Relaxed surfaces of Y3Sb3RhNi2 (Imm2)

Miller indices refer to the conventional cell with roughly a = 4.5 Å, b = 13.5 Å, c = 6.4 Å. A slab's termination, or an adsorbate's site, needn't be the most stable one. Unless it was free, the lattice is the bulk crystal's, which may come from another functional.

A (130) slab (16 Ni, 8 Rh, 24 Sb and 24 Y atoms), relaxed in r2SCAN:
72
Lattice="6.4073 0 0 0 19.2019 0 0 0 28.109" pbc="T T F"
Rh 1.588 11.244 7.929
Ni 1.634 4.771 8.135
Ni 1.59 17.606 8.104
Sb 3.13 -0.001 9.245
Sb 3.207 6.354 9.242
Y 3.252 9.58 9.232
Sb 0.053 16.006 9.239
Y 6.336 0.091 9.273
Y 3.289 3.125 9.311
Sb 0.038 3.227 9.285
Y 6.345 6.432 9.261
Sb 0.006 9.683 9.297
Sb 3.18 12.78 9.333
Y 6.356 12.872 9.27
Y 3.259 15.93 9.265
Rh 1.565 8.037 10.82
Ni 4.806 11.216 10.835
Rh 4.797 17.62 10.842
Ni 1.603 1.601 10.858
Ni 4.815 4.803 10.857
Ni 1.63 14.391 10.852
Sb 3.221 3.193 12.445
Y 6.4 3.191 12.449
Sb 6.37 6.415 12.446
Sb 0.004 12.803 12.438
Sb 0.012 0.028 12.47
Y 3.192 0.022 12.472
Y 3.224 6.415 12.451
Sb 3.22 9.624 12.453
Y 6.392 9.634 12.489
Y 3.185 12.79 12.471
Y 0.033 16.019 12.453
Sb 3.176 16.005 12.453
Rh 1.601 4.81 14.048
Ni 4.803 8.017 14.044
Ni 4.813 1.61 14.053
Ni 1.599 11.215 14.065
Rh 4.804 14.422 14.061
Ni 1.609 17.622 14.056
Sb 3.216 0.002 15.639
Y 6.396 0.008 15.637
Y 6.388 6.442 15.638
Y 3.188 9.598 15.62
Y 3.236 3.214 15.656
Sb 6.38 3.227 15.656
Sb 3.207 6.429 15.671
Sb 0.017 9.609 15.656
Y 0.021 12.817 15.658
Sb 3.167 12.817 15.663
Sb 0.017 16.039 15.664
Y 3.196 16.041 15.66
Rh 1.593 1.612 17.267
Ni 4.834 4.841 17.257
Ni 1.602 8.016 17.274
Rh 4.769 11.195 17.289
Ni 1.611 14.429 17.252
Ni 4.807 17.632 17.251
Y 0.055 3.302 18.844
Y 3.153 6.36 18.839
Sb 6.384 6.452 18.776
Sb 3.21 9.549 18.812
Y 3.141 12.8 18.848
Sb 3.242 16.005 18.824
Y 0.085 16.107 18.798
Y 3.132 19.141 18.836
Sb 6.333 0.031 18.864
Sb 3.257 3.226 18.87
Y 0.049 9.652 18.877
Sb 0.003 12.878 18.867
Ni 4.794 1.626 20.005
Ni 4.838 14.461 19.974
Rh 4.791 7.988 20.18

A (130) slab (8 Ni, 4 Rh, 12 Sb and 12 Y atoms), relaxed in r2SCAN with the first 18 atoms held:
36
Lattice="6.4073 0 0 -3.2037 9.601 0 0 0 26.5257" pbc="T T F"
Y 0.023 3.19 10.871
Sb 3.165 3.19 10.871
Sb 0.019 6.406 10.886
Y 3.193 6.411 10.892
Sb -3.184 9.576 10.856
Y -0.011 9.57 10.85
Rh 4.789 1.595 12.471
Ni 1.609 4.792 12.467
Ni -1.595 8 12.475
Y 0.023 0 14.071
Sb 3.165 0 14.071
Sb 0.019 3.215 14.086
Y 3.193 3.221 14.092
Y -0.011 6.38 14.051
Sb 3.223 6.386 14.056
Ni 1.609 1.601 15.668
Ni -1.595 4.809 15.675
Rh 1.585 8.006 15.672
Sb 0.038 3.14 7.682
Y 3.202 3.161 7.669
Y -0.004 6.41 7.676
Sb 3.154 6.427 7.689
Sb 0.007 9.586 7.715
Y 3.206 9.583 7.701
Rh 4.798 4.799 9.244
Ni 1.608 1.583 9.274
Ni 1.605 7.987 9.276
Y 3.187 0.029 17.224
Y 0.026 3.221 17.211
Y 3.195 6.377 17.239
Sb 3.221 3.203 17.278
Sb -0.026 6.403 17.293
Sb 0.01 0.02 17.361
Ni 4.803 1.637 18.495
Ni -1.587 7.993 18.516
Rh 1.591 4.79 18.653

A (001) slab (8 Ni, 4 Rh, 12 Sb and 12 Y atoms), relaxed in r2SCAN with the first 15 atoms held:
36
Lattice="4.5188 0 0 0 13.5991 0 0 0 28.0909" pbc="T T F"
Y 0 4.504 12.437
Sb 2.259 6.8 12.41
Y 0 9.096 12.437
Y 0 0 12.471
Sb 2.259 2.288 12.468
Sb 2.259 11.311 12.468
Rh 0 6.8 14.034
Ni 0 2.261 14.057
Ni 0 11.338 14.057
Sb 0 0 15.614
Y 2.259 2.296 15.641
Y 2.259 11.303 15.641
Sb 0 4.512 15.671
Y 2.259 6.8 15.675
Sb 0 9.087 15.671
Ni 0 2.307 8.051
Ni 0 11.292 8.051
Sb 0 0 9.103
Sb 0 4.571 9.245
Y 2.259 6.8 9.24
Sb 0 9.028 9.245
Y 2.259 2.312 9.325
Y 2.259 11.287 9.325
Rh 2.259 0 10.84
Ni 2.259 4.621 10.843
Ni 2.259 8.978 10.843
Rh 2.259 0 17.236
Ni 2.259 4.56 17.271
Ni 2.259 9.039 17.271
Sb 2.259 2.275 18.836
Sb 2.259 6.8 18.797
Sb 2.259 11.324 18.836
Y 0 0 18.887
Y 0 4.428 18.858
Y 0 9.171 18.858
Rh 0 6.8 20.163

A (010) slab (4 Ni, 2 Rh, 6 Sb and 6 Y atoms), relaxed in r2SCAN with the first 6 atoms held:
18
Lattice="4.5188 0 0 0 6.4073 0 0 0 26.6381" pbc="T T F"
Sb 0 3.223 12.162
Ni 2.259 4.813 12.189
Y 0 6.396 12.154
Rh 0 1.585 14.45
Y 2.259 3.227 14.45
Sb 2.259 6.369 14.45
Sb 0 3.236 7.614
Y 0 0.06 7.67
Rh 2.259 4.739 7.81
Sb 2.259 0.006 9.923
Ni 0 1.556 9.862
Y 2.259 3.185 9.948
Ni 2.259 4.736 16.745
Y 0 6.366 16.738
Sb 0 3.202 16.753
Ni 0 1.556 18.768
Y 2.259 3.252 18.927
Sb 2.259 0.09 19.012

A (110) slab (12 Ni, 6 Rh, 18 Sb and 18 Y atoms), relaxed in r2SCAN:
54
Lattice="6.4073 0 0 0 14.3303 0 0 0 28.1648" pbc="T T F"
Rh 1.482 8.075 7.845
Sb 0.117 2.938 8.367
Y 6.306 10.033 8.442
Sb 3.095 10.114 8.378
Y 3.337 2.713 8.544
Ni 4.968 4.934 9.267
Ni 1.673 12.092 9.288
Y 6.345 0.098 9.73
Y 3.19 7.195 9.753
Sb 6.331 7.151 9.784
Sb 3.094 14.263 9.762
Ni 1.662 2.128 10.524
Ni 4.797 9.306 10.498
Sb 3.245 4.302 11.216
Sb 6.394 11.484 11.211
Y 0.032 4.24 11.253
Y 3.19 11.437 11.276
Rh 1.595 6.467 11.897
Rh 4.842 13.641 11.903
Y 6.379 8.631 12.649
Sb 0.026 1.44 12.67
Y 3.203 1.444 12.663
Sb 3.203 8.609 12.662
Ni 4.802 3.58 13.368
Ni 1.588 10.74 13.391
Y 3.226 5.738 14.078
Sb 6.383 5.746 14.067
Y 0.022 12.908 14.087
Sb 3.179 12.9 14.098
Ni 1.598 0.735 14.797
Ni 4.792 7.905 14.774
Y 0 2.871 15.502
Sb 3.23 2.875 15.494
Sb 0 10.037 15.503
Y 3.175 10.014 15.516
Rh 1.638 5.005 16.262
Rh 4.799 12.179 16.268
Sb 0.042 0.013 16.948
Y 3.236 0.075 16.911
Y 6.393 7.209 16.888
Sb 3.19 7.161 16.954
Ni 4.866 2.187 17.641
Ni 1.593 9.339 17.667
Y 3.142 4.217 18.435
Sb 6.297 4.382 18.403
Sb 3.128 11.494 18.381
Y 6.394 11.45 18.411
Ni 4.877 6.553 18.877
Ni 1.765 13.712 18.898
Y 0.133 1.602 19.621
Y 3.102 8.612 19.723
Sb 3.321 1.378 19.798
Sb 6.299 8.531 19.787
Rh 4.685 10.57 20.32

A (132) slab (10 Ni, 5 Rh, 15 Sb and 15 Y atoms), relaxed in r2SCAN with the first 9 atoms held:
45
Lattice="7.8487 0 0 0.0137 11.0785 0 0 0 24.4081" pbc="T T F"
Sb 1.292 1.821 12.208
Rh 3.943 2.765 12.194
Y 6.583 3.685 12.212
Sb 3.955 5.547 12.178
Ni 6.549 6.444 12.208
Y 1.304 7.377 12.183
Sb 6.571 9.206 12.23
Ni 1.331 10.137 12.213
Y 3.937 11.051 12.222
Sb 1.353 1.804 7.638
Sb 3.955 5.414 7.63
Y 6.609 3.649 7.704
Y 1.405 7.32 7.707
Sb 6.742 9.211 7.65
Y 3.929 11.066 7.7
Rh 6.504 6.504 7.81
Ni 3.898 2.784 7.896
Ni 1.276 10.158 7.912
Sb 5.254 1.862 9.905
Ni 7.791 2.822 9.92
Y 2.587 3.69 9.935
Ni 2.563 6.47 9.925
Y 5.215 7.349 9.947
Sb 2.615 9.205 9.934
Rh 5.223 10.176 9.857
Y 0.025 0.032 9.977
Sb 0.006 5.533 9.954
Y 5.241 7.381 14.448
Sb 5.263 1.82 14.495
Ni 7.827 2.78 14.507
Y 2.614 3.691 14.461
Sb 7.837 5.512 14.48
Rh 2.552 6.519 14.5
Sb 2.623 9.251 14.461
Ni 5.199 10.159 14.501
Y 7.847 11.07 14.465
Ni 3.925 2.777 16.504
Ni 6.501 6.457 16.51
Rh 1.255 10.21 16.607
Y 6.594 3.636 16.68
Y 4.003 11.032 16.688
Sb 1.446 1.873 16.759
Sb 4.045 5.443 16.82
Y 1.377 7.329 16.751
Sb 6.573 9.087 16.754

A (100) slab (10 Ni, 5 Rh, 15 Sb and 15 Y atoms), relaxed in r2SCAN:
45
Lattice="6.4073 0 0 0 13.5991 0 0 0 24.3376" pbc="T T F"
Sb 3.052 0 7.603
Y 6.337 0 7.647
Sb 3.135 4.436 7.611
Sb 3.135 9.164 7.611
Y 6.352 4.541 7.682
Y 6.352 9.058 7.682
Rh 1.679 6.8 7.765
Ni 1.654 2.263 7.87
Ni 1.654 11.336 7.87
Rh 4.876 0 9.873
Sb 0.005 2.288 9.893
Y 3.209 2.288 9.94
Ni 4.873 4.53 9.871
Sb 0.004 6.8 9.9
Y 3.245 6.8 9.88
Ni 4.873 9.07 9.871
Sb 0.005 11.311 9.893
Y 3.209 11.312 9.94
Y 0.036 0 12.169
Sb 3.173 0 12.169
Ni 1.596 2.273 12.169
Y 0.006 4.506 12.169
Sb 3.236 4.533 12.169
Rh 1.57 6.8 12.169
Y 0.006 9.093 12.169
Sb 3.236 9.066 12.169
Ni 1.596 11.326 12.169
Sb 0.005 2.288 14.444
Y 3.209 2.288 14.397
Sb 0.004 6.8 14.438
Sb 0.005 11.311 14.444
Y 3.209 11.312 14.397
Rh 4.876 0 14.465
Ni 4.873 4.53 14.466
Y 3.245 6.8 14.457
Ni 4.873 9.07 14.466
Ni 1.654 2.263 16.467
Ni 1.654 11.336 16.467
Rh 1.679 6.8 16.572
Sb 3.052 0 16.735
Y 6.337 0 16.691
Sb 3.135 4.436 16.726
Y 6.352 4.541 16.655
Y 6.352 9.058 16.655
Sb 3.135 9.164 16.726
